Relaxed surfaces of MnMoO4 (P2/c)

Miller indices refer to the conventional cell with roughly a = 4.8 Å, b = 5.8 Å, c = 5.0 Å, beta = 90.6°. A slab's termination, or an adsorbate's site, needn't be the most stable one. Unless it was free, the lattice is the bulk crystal's, which may come from another functional.

A (010) slab with OH added as an adsorbate (1 H, 8 Mn, 8 Mo and 33 O atoms, net moment 1 μB), relaxed in r2SCAN+U with the first 16 atoms held:
50
Lattice="4.9583 0 0 0.1035 9.6057 0 0 0 24.6769" pbc="T T F"
O 4.602 1.283 6.022
O 2.869 3.535 6.024
O 4.653 6.087 6.024
O 2.92 8.338 6.023
Mn 1.23 0.008 6.568
Mn 1.282 4.811 6.567
Mo 3.737 2.409 7.068
Mo 3.787 7.213 7.069
O 2.267 1.358 7.621
O 0.248 3.458 7.621
O 2.317 6.162 7.622
O 0.298 8.262 7.622
O 4.727 1.378 8.785
O 2.746 3.438 8.787
O 4.779 6.18 8.787
O 2.798 8.24 8.787
Mo 1.262 2.397 9.296
Mo 1.305 7.219 9.296
Mn 3.71 0.003 10.013
Mn 3.762 4.812 9.963
O 1.992 1.21 10.398
O 0.523 3.607 10.377
O 2.039 6.003 10.369
O 0.579 8.415 10.393
O 4.478 1.209 11.82
O 3.025 3.613 11.804
O 4.497 5.996 11.752
O 3.056 8.424 11.807
Mn 1.271 4.803 12.111
Mn 1.339 9.604 12.253
Mo 3.795 2.449 12.898
Mo 3.747 7.162 12.871
O 2.227 6.174 13.3
O 2.287 1.415 13.439
O 0.352 3.417 13.351
O 0.29 8.202 13.405
O 4.703 6.094 14.508
O 4.825 1.324 14.557
O 2.856 3.491 14.634
O 2.738 8.192 14.552
Mo 1.329 2.38 15.09
Mo 1.241 7.123 15.056
Mn 3.834 9.543 15.55
Mn 3.765 4.767 15.857
O 2.115 5.904 16
O 0.374 3.523 16.059
O 0.45 8.262 16.13
O 2.171 1.287 16.171
O 4.306 5.571 17.376
H 0.243 5.289 17.606

A (010) slab with O added as an adsorbate (8 Mn, 8 Mo and 33 O atoms, net moment 2 μB), relaxed in r2SCAN+U with the first 16 atoms held:
49
Lattice="4.9583 0 0 0.1035 9.6057 0 0 0 24.6769" pbc="T T F"
O 4.602 1.283 6.022
O 2.869 3.535 6.024
O 4.653 6.087 6.024
O 2.92 8.338 6.023
Mn 1.23 0.008 6.568
Mn 1.282 4.811 6.567
Mo 3.737 2.409 7.068
Mo 3.787 7.213 7.069
O 2.267 1.358 7.621
O 0.248 3.458 7.621
O 2.317 6.162 7.622
O 0.298 8.262 7.622
O 4.727 1.378 8.785
O 2.746 3.438 8.787
O 4.779 6.18 8.787
O 2.798 8.24 8.787
Mo 1.263 2.394 9.296
Mo 1.303 7.224 9.297
Mn 3.71 0.007 10.029
Mn 3.763 4.808 9.96
O 1.992 1.208 10.398
O 0.525 3.613 10.368
O 2.043 6.006 10.368
O 0.574 8.41 10.398
O 4.486 1.202 11.819
O 3.041 3.62 11.788
O 4.489 6 11.779
O 3.039 8.42 11.827
Mn 1.285 4.806 12.081
Mn 1.23 0.008 12.282
Mo 3.819 2.465 12.891
Mo 3.711 7.148 12.886
O 0.385 3.425 13.307
O 2.188 6.19 13.303
O 2.312 1.425 13.432
O 0.258 8.186 13.433
O 4.85 1.35 14.552
O 2.91 3.514 14.604
O 4.614 6.095 14.589
O 2.681 8.258 14.567
Mo 1.366 2.414 15.073
Mo 1.208 7.2 15.072
Mn 3.716 0.006 15.564
Mn 3.779 4.825 15.85
O 0.455 3.605 15.976
O 2.093 5.985 15.966
O 2.19 1.33 16.182
O 0.375 8.272 16.183
O 3.852 4.946 17.453

A (010) slab with O added as an adsorbate (8 Mn, 8 Mo and 33 O atoms), relaxed in r2SCAN+U with the first 16 atoms held:
49
Lattice="4.9583 0 0 0.1035 9.6057 0 0 0 24.6769" pbc="T T F"
O 4.602 1.283 6.022
O 2.869 3.535 6.024
O 4.653 6.087 6.024
O 2.92 8.338 6.023
Mn 1.23 0.008 6.568
Mn 1.282 4.811 6.567
Mo 3.737 2.409 7.068
Mo 3.787 7.213 7.069
O 2.267 1.358 7.621
O 0.248 3.458 7.621
O 2.317 6.162 7.622
O 0.298 8.262 7.622
O 4.727 1.378 8.785
O 2.746 3.438 8.787
O 4.779 6.18 8.787
O 2.798 8.24 8.787
Mo 1.258 2.406 9.298
Mo 1.308 7.21 9.298
Mn 3.705 0.007 9.991
Mn 3.769 4.805 9.985
O 1.984 1.204 10.389
O 0.535 3.614 10.386
O 2.051 6.01 10.383
O 0.572 8.41 10.388
O 4.444 1.187 11.761
O 3.041 3.623 11.778
O 4.542 6.03 11.777
O 3.042 8.414 11.812
Mn 1.306 4.809 12.174
Mn 1.312 9.602 12.193
Mo 3.732 2.39 12.872
Mo 3.793 7.204 12.879
O 2.235 1.359 13.406
O 0.333 3.395 13.367
O 2.308 6.183 13.384
O 0.287 8.262 13.435
O 4.683 1.382 14.449
O 2.759 3.487 14.463
O 4.811 6.109 14.503
O 2.742 8.252 14.611
Mo 1.239 2.442 15.027
Mo 1.307 7.153 15.124
Mn 3.733 4.808 15.576
Mn 3.944 9.562 15.555
O 0.424 3.608 16.03
O 2.178 6.02 16.155
O 0.368 8.158 16.213
O 1.314 0.965 16.272
O 2.595 1.64 16.293

A (010) slab with O added as an adsorbate (8 Mn, 8 Mo and 33 O atoms, net moment 2 μB), relaxed in r2SCAN+U with the first 16 atoms held:
49
Lattice="4.9583 0 0 0.1035 9.6057 0 0 0 24.6769" pbc="T T F"
O 4.602 1.283 6.022
O 2.869 3.535 6.024
O 4.653 6.087 6.024
O 2.92 8.338 6.023
Mn 1.23 0.008 6.568
Mn 1.282 4.811 6.567
Mo 3.737 2.409 7.068
Mo 3.787 7.213 7.069
O 2.267 1.358 7.621
O 0.248 3.458 7.621
O 2.317 6.162 7.622
O 0.298 8.262 7.622
O 4.727 1.378 8.785
O 2.746 3.438 8.787
O 4.779 6.18 8.787
O 2.798 8.24 8.787
Mo 1.263 2.394 9.295
Mo 1.303 7.224 9.296
Mn 3.711 0.007 10.024
Mn 3.762 4.809 9.957
O 1.991 1.209 10.398
O 0.526 3.613 10.368
O 2.041 6.006 10.369
O 0.575 8.41 10.399
O 4.485 1.2 11.818
O 3.041 3.62 11.783
O 4.485 5.998 11.782
O 3.041 8.418 11.818
Mn 1.283 4.809 12.083
Mn 1.232 0.006 12.282
Mo 3.818 2.467 12.887
Mo 3.708 7.151 12.887
O 0.385 3.425 13.304
O 2.183 6.193 13.304
O 2.311 1.428 13.431
O 0.257 8.19 13.43
O 4.844 1.356 14.556
O 2.912 3.516 14.602
O 4.614 6.102 14.599
O 2.682 8.261 14.554
Mo 1.362 2.415 15.07
Mo 1.206 7.201 15.069
Mn 3.711 0.005 15.558
Mn 3.764 4.81 15.857
O 0.466 3.621 15.968
O 2.102 5.996 15.967
O 2.184 1.331 16.18
O 0.384 8.286 16.179
O 3.768 4.816 17.467

A (010) slab with O added as an adsorbate (8 Mn, 8 Mo and 33 O atoms, net moment 2 μB), relaxed in r2SCAN+U with the first 16 atoms held:
49
Lattice="4.9583 0 0 0.1035 9.6057 0 0 0 24.6769" pbc="T T F"
O 4.602 1.283 6.022
O 2.869 3.535 6.024
O 4.653 6.087 6.024
O 2.92 8.338 6.023
Mn 1.23 0.008 6.568
Mn 1.282 4.811 6.567
Mo 3.737 2.409 7.068
Mo 3.787 7.213 7.069
O 2.267 1.358 7.621
O 0.248 3.458 7.621
O 2.317 6.162 7.622
O 0.298 8.262 7.622
O 4.727 1.378 8.785
O 2.746 3.438 8.787
O 4.779 6.18 8.787
O 2.798 8.24 8.787
Mo 1.262 2.397 9.296
Mo 1.305 7.219 9.297
Mn 3.71 0.004 10.013
Mn 3.762 4.81 9.963
O 1.993 1.21 10.397
O 0.524 3.609 10.377
O 2.04 6.003 10.371
O 0.579 8.415 10.394
O 4.481 1.21 11.814
O 3.027 3.614 11.805
O 4.497 5.999 11.753
O 3.055 8.425 11.81
Mn 1.272 4.802 12.11
Mn 1.235 0 12.256
Mo 3.795 2.445 12.897
Mo 3.742 7.159 12.871
O 0.352 3.421 13.349
O 2.222 6.176 13.303
O 2.291 1.413 13.437
O 0.286 8.202 13.409
O 4.692 6.101 14.514
O 4.819 1.332 14.551
O 2.85 3.5 14.631
O 2.722 8.207 14.554
Mo 1.321 2.395 15.093
Mo 1.229 7.146 15.062
Mn 3.818 9.566 15.549
Mn 3.752 4.791 15.846
O 2.111 5.932 16.007
O 0.371 3.525 16.064
O 0.425 8.274 16.136
O 2.161 1.294 16.169
O 4.309 5.566 17.291

A (010) slab with O2H added as an adsorbate (1 H, 8 Mn, 8 Mo and 34 O atoms, net moment 1 μB), relaxed in r2SCAN+U with the first 16 atoms held:
51
Lattice="4.9583 0 0 0.1035 9.6057 0 0 0 24.6769" pbc="T T F"
O 4.602 1.283 6.022
O 2.869 3.535 6.024
O 4.653 6.087 6.024
O 2.92 8.338 6.023
Mn 1.23 0.008 6.568
Mn 1.282 4.811 6.567
Mo 3.737 2.409 7.068
Mo 3.787 7.213 7.069
O 2.267 1.358 7.621
O 0.248 3.458 7.621
O 2.317 6.162 7.622
O 0.298 8.262 7.622
O 4.727 1.378 8.785
O 2.746 3.438 8.787
O 4.779 6.18 8.787
O 2.798 8.24 8.787
Mo 1.254 2.416 9.297
Mo 1.311 7.202 9.297
Mn 3.71 0.008 9.971
Mn 3.761 4.809 10.012
O 1.99 1.203 10.374
O 0.523 3.61 10.39
O 2.044 6.011 10.394
O 0.575 8.413 10.376
O 4.451 1.197 11.767
O 2.996 3.614 11.81
O 4.534 6.017 11.801
O 3.075 8.42 11.803
Mn 1.227 0.003 12.124
Mn 1.285 4.811 12.238
Mo 3.697 2.365 12.876
Mo 3.843 7.245 12.89
O 2.187 1.373 13.336
O 0.237 3.411 13.4
O 2.349 6.202 13.422
O 0.392 8.23 13.353
O 4.66 1.32 14.535
O 4.874 6.137 14.536
O 2.681 3.417 14.561
O 2.88 8.291 14.619
Mo 1.187 2.373 15.07
Mo 1.381 7.195 15.091
Mn 3.767 4.791 15.549
Mn 3.833 9.599 15.842
O 2.037 1.18 16.088
O 0.378 3.512 16.128
O 0.435 8.309 16.082
O 2.222 6.089 16.166
O 4.263 0.928 17.435
H 1.136 0.79 17.696
O 0.347 0.442 18.175

A (010) slab with O2H added as an adsorbate (1 H, 8 Mn, 8 Mo and 34 O atoms, net moment 1 μB), relaxed in r2SCAN+U with the first 16 atoms held:
51
Lattice="4.9583 0 0 0.1035 9.6057 0 0 0 24.6769" pbc="T T F"
O 4.602 1.283 6.022
O 2.869 3.535 6.024
O 4.653 6.087 6.024
O 2.92 8.338 6.023
Mn 1.23 0.008 6.568
Mn 1.282 4.811 6.567
Mo 3.737 2.409 7.068
Mo 3.787 7.213 7.069
O 2.267 1.358 7.621
O 0.248 3.458 7.621
O 2.317 6.162 7.622
O 0.298 8.262 7.622
O 4.727 1.378 8.785
O 2.746 3.438 8.787
O 4.779 6.18 8.787
O 2.798 8.24 8.787
Mo 1.251 2.424 9.296
Mo 1.311 7.204 9.297
Mn 3.708 0.014 9.965
Mn 3.759 4.811 10.015
O 1.989 1.207 10.369
O 0.523 3.617 10.388
O 2.049 6.021 10.4
O 0.576 8.418 10.376
O 4.446 1.224 11.759
O 2.998 3.65 11.798
O 4.559 6.052 11.824
O 3.092 8.448 11.815
Mn 1.228 0.022 12.106
Mn 1.302 4.843 12.259
Mo 3.68 2.384 12.864
Mo 3.869 7.282 12.906
O 2.156 1.416 13.297
O 0.215 3.447 13.394
O 2.38 6.247 13.445
O 0.421 8.269 13.377
O 4.603 1.354 14.522
O 2.655 3.467 14.541
O 4.899 6.184 14.568
O 2.924 8.345 14.649
Mo 1.166 2.419 15.052
Mo 1.4 7.244 15.118
Mn 3.77 4.815 15.522
Mn 3.704 0.078 15.808
O 1.994 1.202 15.999
O 0.349 3.527 16.14
O 0.492 8.353 16.132
O 2.245 6.13 16.181
O 4.318 1.038 17.27
O 3.812 0.02 18.115
H 4.714 9.095 18.278

A (010) slab with O2H added as an adsorbate (1 H, 8 Mn, 8 Mo and 34 O atoms, net moment 1 μB), relaxed in r2SCAN+U with the first 16 atoms held:
51
Lattice="4.9583 0 0 0.1035 9.6057 0 0 0 24.6769" pbc="T T F"
O 4.602 1.283 6.022
O 2.869 3.535 6.024
O 4.653 6.087 6.024
O 2.92 8.338 6.023
Mn 1.23 0.008 6.568
Mn 1.282 4.811 6.567
Mo 3.737 2.409 7.068
Mo 3.787 7.213 7.069
O 2.267 1.358 7.621
O 0.248 3.458 7.621
O 2.317 6.162 7.622
O 0.298 8.262 7.622
O 4.727 1.378 8.785
O 2.746 3.438 8.787
O 4.779 6.18 8.787
O 2.798 8.24 8.787
Mo 1.253 2.419 9.296
Mo 1.314 7.197 9.297
Mn 3.71 0.007 9.958
Mn 3.763 4.807 10.018
O 1.985 1.199 10.37
O 0.523 3.609 10.393
O 2.051 6.015 10.396
O 0.579 8.412 10.378
O 4.433 1.195 11.76
O 2.981 3.62 11.798
O 4.56 6.024 11.811
O 3.094 8.421 11.809
Mn 1.324 9.597 12.105
Mn 1.288 4.808 12.27
Mo 3.653 2.349 12.862
Mo 3.87 7.255 12.898
O 2.133 1.385 13.305
O 0.182 3.412 13.405
O 2.39 6.208 13.433
O 0.423 8.236 13.376
O 4.559 1.326 14.537
O 2.617 3.443 14.544
O 4.907 6.145 14.555
O 2.93 8.306 14.627
Mo 1.132 2.409 15.065
Mo 1.41 7.194 15.112
Mn 3.76 4.784 15.51
Mn 3.675 0.053 15.779
O 1.931 1.191 16.018
O 0.535 8.296 16.145
O 0.31 3.504 16.166
O 2.259 6.082 16.177
O 4.243 0.847 17.354
O 3.744 9.3 17.917
H 4.51 8.697 17.992

A (010) slab with O2H added as an adsorbate (1 H, 8 Mn, 8 Mo and 34 O atoms, net moment 1 μB), relaxed in r2SCAN+U with the first 16 atoms held:
51
Lattice="4.9583 0 0 0.1035 9.6057 0 0 0 24.6769" pbc="T T F"
O 4.602 1.283 6.022
O 2.869 3.535 6.024
O 4.653 6.087 6.024
O 2.92 8.338 6.023
Mn 1.23 0.008 6.568
Mn 1.282 4.811 6.567
Mo 3.737 2.409 7.068
Mo 3.787 7.213 7.069
O 2.267 1.358 7.621
O 0.248 3.458 7.621
O 2.317 6.162 7.622
O 0.298 8.262 7.622
O 4.727 1.378 8.785
O 2.746 3.438 8.787
O 4.779 6.18 8.787
O 2.798 8.24 8.787
Mo 1.255 2.415 9.296
Mo 1.313 7.202 9.297
Mn 3.713 0.006 9.968
Mn 3.765 4.81 10.007
O 1.99 1.204 10.377
O 0.523 3.606 10.394
O 2.042 6.007 10.391
O 0.579 8.415 10.376
O 4.451 1.196 11.801
O 2.994 3.601 11.797
O 4.528 6.001 11.808
O 3.078 8.42 11.765
Mn 1.236 0.007 12.128
Mn 1.282 4.806 12.235
Mo 3.685 2.375 12.888
Mo 3.829 7.251 12.874
O 0.383 8.241 13.338
O 2.176 1.386 13.352
O 0.224 3.413 13.42
O 2.328 6.205 13.395
O 2.663 3.472 14.533
O 2.872 8.289 14.53
O 4.65 1.324 14.615
O 4.845 6.197 14.558
Mo 1.193 2.415 15.086
Mo 1.384 7.236 15.067
Mn 3.768 4.819 15.546
Mn 3.696 0.013 15.835
O 2.133 1.299 16.081
O 2.191 6.093 16.122
O 0.538 8.429 16.092
O 0.359 3.526 16.161
O 3.248 8.675 17.421
H 1.419 8.824 17.665
O 2.205 9.155 18.162

A (010) slab (8 Mn, 8 Mo and 32 O atoms), relaxed in r2SCAN+U with the first 16 atoms held:
48
Lattice="4.9583 0 0 0.1035 9.6057 0 0 0 24.6769" pbc="T T F"
O 4.602 1.283 6.022
O 2.869 3.535 6.024
O 4.653 6.087 6.024
O 2.92 8.338 6.023
Mn 1.23 0.008 6.568
Mn 1.282 4.811 6.567
Mo 3.737 2.409 7.068
Mo 3.787 7.213 7.069
O 2.267 1.358 7.621
O 0.248 3.458 7.621
O 2.317 6.162 7.622
O 0.298 8.262 7.622
O 4.727 1.378 8.785
O 2.746 3.438 8.787
O 4.779 6.18 8.787
O 2.798 8.24 8.787
Mo 1.257 2.408 9.297
Mo 1.309 7.21 9.298
Mn 3.711 0.007 9.984
Mn 3.762 4.81 9.985
O 1.99 1.205 10.385
O 0.524 3.609 10.385
O 2.042 6.009 10.386
O 0.576 8.414 10.385
O 4.471 1.205 11.786
O 3.004 3.609 11.786
O 4.522 6.009 11.787
O 3.054 8.413 11.787
Mn 1.231 0.005 12.187
Mn 1.284 4.809 12.186
Mo 3.736 2.406 12.873
Mo 3.787 7.21 12.874
O 2.25 1.377 13.385
O 0.266 3.437 13.384
O 2.3 6.18 13.386
O 0.316 8.241 13.387
O 2.723 3.461 14.547
O 4.797 6.16 14.549
O 4.744 1.359 14.55
O 2.777 8.261 14.551
Mo 1.255 2.411 15.102
Mo 1.307 7.212 15.104
Mn 3.708 0.008 15.604
Mn 3.758 4.811 15.602
O 2.122 1.286 16.148
O 0.389 3.536 16.147
O 2.173 6.084 16.148
O 0.439 8.336 16.149
